Relaxed structures from a DFT study of SiHCl adsorbed on Si-terminated IrSi(011) (axes b < a < c)

They can include metastable forms and reference structures, such as a clean host or a free molecule. Learned potentials proposed many of the starting structures, and made any amorphous part.

A slab (ClHIr48Si49), relaxed in rev-vdW-DF2 with the first 48 atoms held:
99
Lattice="13.176 0 0 -5.5698 11.9409 0 0 0 22.5" pbc="T T F"
Si 6.923 2.416 6
Si -0.296 2.818 6
Si 2.237 5.401 6
Si 8.194 5.803 6
Si -2.449 8.386 6
Si 3.507 8.788 6
Si 6.04 11.371 6
Si -1.179 11.774 6
Ir 0.398 0.6 6.788
Ir 4.62 2.107 6.788
Ir 8.888 3.585 6.788
Ir -0.066 5.092 6.788
Ir 4.201 6.571 6.788
Ir 8.423 8.078 6.788
Ir -0.485 9.556 6.788
Ir 3.737 11.063 6.788
Ir 6.696 0.194 7.05
Ir 10.963 1.672 7.05
Ir 2.009 3.179 7.05
Ir 6.277 4.657 7.05
Ir -2.677 6.164 7.05
Ir 1.59 7.643 7.05
Ir 5.812 9.15 7.05
Ir -3.096 10.628 7.05
Si 2.703 0.961 7.837
Si 8.66 1.364 7.837
Si 11.193 3.947 7.837
Si 3.973 4.349 7.837
Si 6.506 6.932 7.837
Si -0.713 7.334 7.837
Si 1.82 9.917 7.837
Si 7.777 10.319 7.837
Si 12.434 0.724 8.916
Si 5.215 1.126 8.916
Si 7.747 3.709 8.916
Si 0.528 4.111 8.916
Si 3.061 6.694 8.916
Si 9.018 7.096 8.916
Si -1.625 9.68 8.916
Si 4.331 10.082 8.916
Ir 10.131 0.415 9.704
Ir 1.222 1.894 9.704
Ir 5.444 3.401 9.704
Ir 9.712 4.879 9.704
Ir 0.758 6.386 9.704
Ir 5.025 7.864 9.704
Ir -3.929 9.371 9.704
Ir 0.339 10.849 9.704
Ir 7.528 1.506 9.917
Ir -1.371 2.99 9.92
Ir 2.834 4.492 9.917
Ir 7.114 5.959 9.91
Ir -1.832 7.487 9.936
Ir 2.429 8.951 9.912
Ir 6.638 10.456 9.91
Ir -2.263 11.938 9.945
Si 3.507 2.29 10.745
Si 9.512 2.655 10.743
Si 4.824 5.641 10.748
Si 7.31 8.247 10.736
Si -4.573 11.623 10.723
Si -1.182 5.265 10.768
Si 0.13 8.636 10.752
Si 2.636 11.23 10.754
Si 0.135 2.157 11.883
Si 6.156 2.522 11.884
Si 8.626 5.138 11.881
Si 1.451 5.504 11.886
Si 3.915 8.131 11.884
Si -3.204 8.476 11.866
Si -0.736 11.109 11.866
Si 5.285 11.466 11.889
Ir 6.863 0.304 12.608
Ir 11.013 1.861 12.588
Ir 2.171 3.3 12.619
Ir 6.309 4.861 12.603
Ir -2.512 6.279 12.628
Ir 1.577 7.86 12.563
Ir 5.974 9.251 12.611
Ir -3.007 10.793 12.675
Ir 4.211 1.363 12.789
Ir 8.395 2.893 12.807
Ir -0.476 4.343 12.832
Ir 3.687 5.89 12.799
Ir 8.017 7.333 12.768
Ir 3.333 10.319 12.821
Ir 7.535 11.827 12.815
Ir -0.98 8.854 13.104
Si 9.129 0.664 13.416
Si 1.866 1.097 13.426
Si 4.432 3.644 13.408
Si 10.366 4.052 13.43
Si 5.673 7.045 13.417
Si -0.259 6.607 13.478
Si 8.203 9.596 13.483
Si 1.031 10.048 13.452
Si -2.24 9.982 14.711
Cl -4.105 9.22 15.726
H -1.716 10.729 15.893

A slab (ClHIr48Si49), relaxed in rev-vdW-DF2 with the first 48 atoms held:
99
Lattice="13.176 0 0 -5.5698 11.9409 0 0 0 22.5" pbc="T T F"
Si 6.923 2.416 6
Si -0.296 2.818 6
Si 2.237 5.401 6
Si 8.194 5.803 6
Si -2.449 8.386 6
Si 3.507 8.788 6
Si 6.04 11.371 6
Si -1.179 11.774 6
Ir 0.398 0.6 6.788
Ir 4.62 2.107 6.788
Ir 8.888 3.585 6.788
Ir -0.066 5.092 6.788
Ir 4.201 6.571 6.788
Ir 8.423 8.078 6.788
Ir -0.485 9.556 6.788
Ir 3.737 11.063 6.788
Ir 6.696 0.194 7.05
Ir 10.963 1.672 7.05
Ir 2.009 3.179 7.05
Ir 6.277 4.657 7.05
Ir -2.677 6.164 7.05
Ir 1.59 7.643 7.05
Ir 5.812 9.15 7.05
Ir -3.096 10.628 7.05
Si 2.703 0.961 7.837
Si 8.66 1.364 7.837
Si 11.193 3.947 7.837
Si 3.973 4.349 7.837
Si 6.506 6.932 7.837
Si -0.713 7.334 7.837
Si 1.82 9.917 7.837
Si 7.777 10.319 7.837
Si 12.434 0.724 8.916
Si 5.215 1.126 8.916
Si 7.747 3.709 8.916
Si 0.528 4.111 8.916
Si 3.061 6.694 8.916
Si 9.018 7.096 8.916
Si -1.625 9.68 8.916
Si 4.331 10.082 8.916
Ir 10.131 0.415 9.704
Ir 1.222 1.894 9.704
Ir 5.444 3.401 9.704
Ir 9.712 4.879 9.704
Ir 0.758 6.386 9.704
Ir 5.025 7.864 9.704
Ir -3.929 9.371 9.704
Ir 0.339 10.849 9.704
Ir 7.517 1.502 9.914
Ir -1.375 2.975 9.914
Ir 7.122 5.966 9.906
Ir -1.854 7.466 9.906
Ir 6.642 10.46 9.916
Ir -2.257 11.939 9.916
Ir 2.864 4.516 9.96
Ir 2.414 8.941 9.963
Si 9.506 2.651 10.738
Si -1.176 5.255 10.732
Si 4.845 5.649 10.709
Si 7.324 8.245 10.746
Si 0.105 8.635 10.72
Si 2.622 11.241 10.743
Si -4.549 11.609 10.739
Si 3.5 2.275 10.762
Si 0.12 2.137 11.882
Si 6.121 2.488 11.881
Si 8.581 5.119 11.879
Si 1.457 5.481 11.869
Si 3.908 8.109 11.866
Si -3.22 8.469 11.881
Si -0.763 11.101 11.877
Si 5.253 11.45 11.881
Ir 6.247 4.84 12.543
Ir 6.848 0.295 12.614
Ir 10.978 1.85 12.585
Ir 2.151 3.265 12.626
Ir -2.541 6.248 12.581
Ir 5.962 9.23 12.591
Ir -3.067 10.799 12.583
Ir 4.193 1.337 12.819
Ir 8.36 2.879 12.787
Ir -0.498 4.33 12.79
Ir 8.007 7.314 12.807
Ir 1.648 7.777 12.796
Ir -0.967 8.843 12.807
Ir 3.309 10.299 12.787
Ir 7.492 11.826 12.793
Ir 3.676 5.835 12.974
Si 9.107 0.638 13.413
Si 1.854 1.046 13.426
Si 10.337 4.036 13.409
Si -0.325 6.595 13.411
Si 5.699 7.026 13.406
Si 8.224 9.598 13.411
Si 0.97 10.045 13.435
Si 4.411 3.598 13.464
Si 2.651 7.008 14.757
H 3.452 7.915 15.632
Cl 1.512 5.919 16.14

A slab (ClHIr48Si49), relaxed in rev-vdW-DF2 with the first 48 atoms held:
99
Lattice="13.176 0 0 -5.5698 11.9409 0 0 0 22.5" pbc="T T F"
Si 6.923 2.416 6
Si -0.296 2.818 6
Si 2.237 5.401 6
Si 8.194 5.803 6
Si -2.449 8.386 6
Si 3.507 8.788 6
Si 6.04 11.371 6
Si -1.179 11.774 6
Ir 0.398 0.6 6.788
Ir 4.62 2.107 6.788
Ir 8.888 3.585 6.788
Ir -0.066 5.092 6.788
Ir 4.201 6.571 6.788
Ir 8.423 8.078 6.788
Ir -0.485 9.556 6.788
Ir 3.737 11.063 6.788
Ir 6.696 0.194 7.05
Ir 10.963 1.672 7.05
Ir 2.009 3.179 7.05
Ir 6.277 4.657 7.05
Ir -2.677 6.164 7.05
Ir 1.59 7.643 7.05
Ir 5.812 9.15 7.05
Ir -3.096 10.628 7.05
Si 2.703 0.961 7.837
Si 8.66 1.364 7.837
Si 11.193 3.947 7.837
Si 3.973 4.349 7.837
Si 6.506 6.932 7.837
Si -0.713 7.334 7.837
Si 1.82 9.917 7.837
Si 7.777 10.319 7.837
Si 12.434 0.724 8.916
Si 5.215 1.126 8.916
Si 7.747 3.709 8.916
Si 0.528 4.111 8.916
Si 3.061 6.694 8.916
Si 9.018 7.096 8.916
Si -1.625 9.68 8.916
Si 4.331 10.082 8.916
Ir 10.131 0.415 9.704
Ir 1.222 1.894 9.704
Ir 5.444 3.401 9.704
Ir 9.712 4.879 9.704
Ir 0.758 6.386 9.704
Ir 5.025 7.864 9.704
Ir -3.929 9.371 9.704
Ir 0.339 10.849 9.704
Ir 7.531 1.51 9.918
Ir 7.115 5.955 9.914
Ir -1.849 7.481 9.905
Ir 2.427 8.948 9.912
Ir 6.641 10.463 9.917
Ir -2.264 11.925 9.905
Ir -1.367 3.003 9.953
Ir 2.837 4.475 9.968
Si 3.535 2.255 10.72
Si -1.172 5.279 10.709
Si 4.835 5.637 10.742
Si 7.315 8.244 10.736
Si 0.13 8.63 10.742
Si 2.629 11.233 10.739
Si -4.553 11.606 10.731
Si 9.516 2.639 10.768
Si 0.098 2.147 11.864
Si 6.139 2.511 11.878
Si 8.599 5.108 11.882
Si 1.443 5.474 11.874
Si 3.911 8.11 11.88
Si -3.233 8.445 11.877
Si -0.776 11.111 11.88
Si 5.244 11.468 11.883
Ir -2.497 6.218 12.54
Ir 6.84 0.296 12.586
Ir 10.984 1.839 12.647
Ir 6.302 4.839 12.614
Ir 1.599 7.816 12.578
Ir 5.965 9.24 12.583
Ir -3.077 10.783 12.574
Ir 4.179 1.37 12.804
Ir 8.372 2.875 12.825
Ir 2.099 3.28 12.787
Ir 3.686 5.858 12.778
Ir 8.005 7.302 12.785
Ir -1.001 8.855 12.806
Ir 3.306 10.297 12.794
Ir 7.493 11.826 12.791
Ir -0.512 4.317 12.992
Si 9.095 0.63 13.432
Si 1.873 0.994 13.406
Si 4.442 3.634 13.434
Si -0.283 6.646 13.413
Si 5.658 7.031 13.411
Si 8.218 9.58 13.407
Si 0.977 10.018 13.41
Si 10.328 4.032 13.465
Si 0.874 3.617 14.765
H 0.436 2.477 15.632
Cl 1.596 5.01 16.141

A slab (ClHIr48Si49), relaxed in rev-vdW-DF2 with the first 48 atoms held:
99
Lattice="13.176 0 0 -5.5698 11.9409 0 0 0 22.5" pbc="T T F"
Si 6.923 2.416 6
Si -0.296 2.818 6
Si 2.237 5.401 6
Si 8.194 5.803 6
Si -2.449 8.386 6
Si 3.507 8.788 6
Si 6.04 11.371 6
Si -1.179 11.774 6
Ir 0.398 0.6 6.788
Ir 4.62 2.107 6.788
Ir 8.888 3.585 6.788
Ir -0.066 5.092 6.788
Ir 4.201 6.571 6.788
Ir 8.423 8.078 6.788
Ir -0.485 9.556 6.788
Ir 3.737 11.063 6.788
Ir 6.696 0.194 7.05
Ir 10.963 1.672 7.05
Ir 2.009 3.179 7.05
Ir 6.277 4.657 7.05
Ir -2.677 6.164 7.05
Ir 1.59 7.643 7.05
Ir 5.812 9.15 7.05
Ir -3.096 10.628 7.05
Si 2.703 0.961 7.837
Si 8.66 1.364 7.837
Si 11.193 3.947 7.837
Si 3.973 4.349 7.837
Si 6.506 6.932 7.837
Si -0.713 7.334 7.837
Si 1.82 9.917 7.837
Si 7.777 10.319 7.837
Si 12.434 0.724 8.916
Si 5.215 1.126 8.916
Si 7.747 3.709 8.916
Si 0.528 4.111 8.916
Si 3.061 6.694 8.916
Si 9.018 7.096 8.916
Si -1.625 9.68 8.916
Si 4.331 10.082 8.916
Ir 10.131 0.415 9.704
Ir 1.222 1.894 9.704
Ir 5.444 3.401 9.704
Ir 9.712 4.879 9.704
Ir 0.758 6.386 9.704
Ir 5.025 7.864 9.704
Ir -3.929 9.371 9.704
Ir 0.339 10.849 9.704
Ir -1.369 2.98 9.905
Ir 2.834 4.483 9.906
Ir -1.847 7.475 9.913
Ir 2.43 8.957 9.919
Ir 6.634 10.458 9.915
Ir -2.255 11.935 9.917
Ir 7.545 1.523 9.952
Ir 7.102 5.958 9.967
Si 3.513 2.273 10.734
Si 9.524 2.663 10.712
Si -1.165 5.259 10.745
Si 4.796 5.65 10.722
Si 7.31 8.259 10.745
Si 0.138 8.624 10.742
Si -4.551 11.607 10.739
Si 2.614 11.233 10.771
Si 0.095 2.141 11.877
Si 6.156 2.497 11.865
Si 8.602 5.122 11.875
Si 1.471 5.495 11.881
Si 3.931 8.126 11.879
Si -3.229 8.474 11.881
Si -0.749 11.101 11.884
Si 5.245 11.453 11.883
Ir 10.942 1.867 12.544
Ir 6.844 0.292 12.65
Ir 2.148 3.271 12.579
Ir -2.518 6.255 12.582
Ir 1.628 7.825 12.591
Ir 5.971 9.259 12.619
Ir -3.072 10.814 12.588
Ir 4.195 1.35 12.795
Ir -0.477 4.337 12.81
Ir 6.337 4.79 12.787
Ir 3.725 5.867 12.808
Ir 8.002 7.318 12.783
Ir -0.99 8.85 12.799
Ir 3.318 10.304 12.83
Ir 7.484 11.842 12.79
Ir 8.381 2.863 13
Si 1.853 1.058 13.409
Si 4.36 3.619 13.406
Si 10.393 4.055 13.417
Si -0.259 6.622 13.411
Si 5.667 7.062 13.435
Si 8.231 9.601 13.413
Si 0.977 10.01 13.434
Si 9.109 0.625 13.466
Si 7.146 3.813 14.767
H 6.286 2.931 15.619
Cl 8.093 5.047 16.158

A slab (ClHIr48Si49), relaxed in rev-vdW-DF2 with the first 48 atoms held:
99
Lattice="13.176 0 0 -5.5698 11.9409 0 0 0 22.5" pbc="T T F"
Si 6.923 2.416 6
Si -0.296 2.818 6
Si 2.237 5.401 6
Si 8.194 5.803 6
Si -2.449 8.386 6
Si 3.507 8.788 6
Si 6.04 11.371 6
Si -1.179 11.774 6
Ir 0.398 0.6 6.788
Ir 4.62 2.107 6.788
Ir 8.888 3.585 6.788
Ir -0.066 5.092 6.788
Ir 4.201 6.571 6.788
Ir 8.423 8.078 6.788
Ir -0.485 9.556 6.788
Ir 3.737 11.063 6.788
Ir 6.696 0.194 7.05
Ir 10.963 1.672 7.05
Ir 2.009 3.179 7.05
Ir 6.277 4.657 7.05
Ir -2.677 6.164 7.05
Ir 1.59 7.643 7.05
Ir 5.812 9.15 7.05
Ir -3.096 10.628 7.05
Si 2.703 0.961 7.837
Si 8.66 1.364 7.837
Si 11.193 3.947 7.837
Si 3.973 4.349 7.837
Si 6.506 6.932 7.837
Si -0.713 7.334 7.837
Si 1.82 9.917 7.837
Si 7.777 10.319 7.837
Si 12.434 0.724 8.916
Si 5.215 1.126 8.916
Si 7.747 3.709 8.916
Si 0.528 4.111 8.916
Si 3.061 6.694 8.916
Si 9.018 7.096 8.916
Si -1.625 9.68 8.916
Si 4.331 10.082 8.916
Ir 10.131 0.415 9.704
Ir 1.222 1.894 9.704
Ir 5.444 3.401 9.704
Ir 9.712 4.879 9.704
Ir 0.758 6.386 9.704
Ir 5.025 7.864 9.704
Ir -3.929 9.371 9.704
Ir 0.339 10.849 9.704
Ir 7.526 1.501 9.912
Ir -1.374 2.976 9.914
Ir 7.113 5.956 9.903
Ir -1.846 7.479 9.916
Ir 2.426 8.945 9.896
Ir 6.644 10.463 9.92
Ir -2.261 11.932 9.913
Ir 2.848 4.491 9.974
Si 3.528 2.259 10.732
Si 9.508 2.653 10.744
Si -1.188 5.266 10.725
Si 7.319 8.238 10.742
Si 0.135 8.631 10.745
Si 2.629 11.223 10.741
Si -4.547 11.608 10.743
Si 4.826 5.646 10.751
Si 1.453 5.509 11.838
Si 0.124 2.145 11.877
Si 6.162 2.492 11.851
Si 8.614 5.138 11.877
Si 3.916 8.083 11.9
Si -3.225 8.47 11.892
Si -0.769 11.101 11.888
Si 5.253 11.46 11.883
Ir 6.842 0.292 12.595
Ir 10.984 1.859 12.595
Ir 6.293 4.872 12.556
Ir -2.516 6.257 12.606
Ir 1.627 7.841 12.562
Ir 5.955 9.231 12.586
Ir -3.069 10.812 12.601
Ir 4.18 1.371 12.817
Ir 8.375 2.892 12.801
Ir 2.092 3.299 12.785
Ir -0.496 4.341 12.759
Ir 7.998 7.319 12.809
Ir -0.99 8.843 12.816
Ir 3.319 10.305 12.799
Ir 7.494 11.833 12.795
Ir 3.662 5.818 13.021
Si 9.103 0.646 13.406
Si 4.54 3.594 13.429
Si 10.354 4.053 13.423
Si 8.216 9.6 13.405
Si 0.985 10.012 13.422
Si 1.852 1.039 13.459
Si -0.263 6.623 13.454
Si 5.667 7.034 13.468
Si 2.256 4.76 14.646
Cl 0.595 5.98 15.611
H 2.677 4.249 15.991
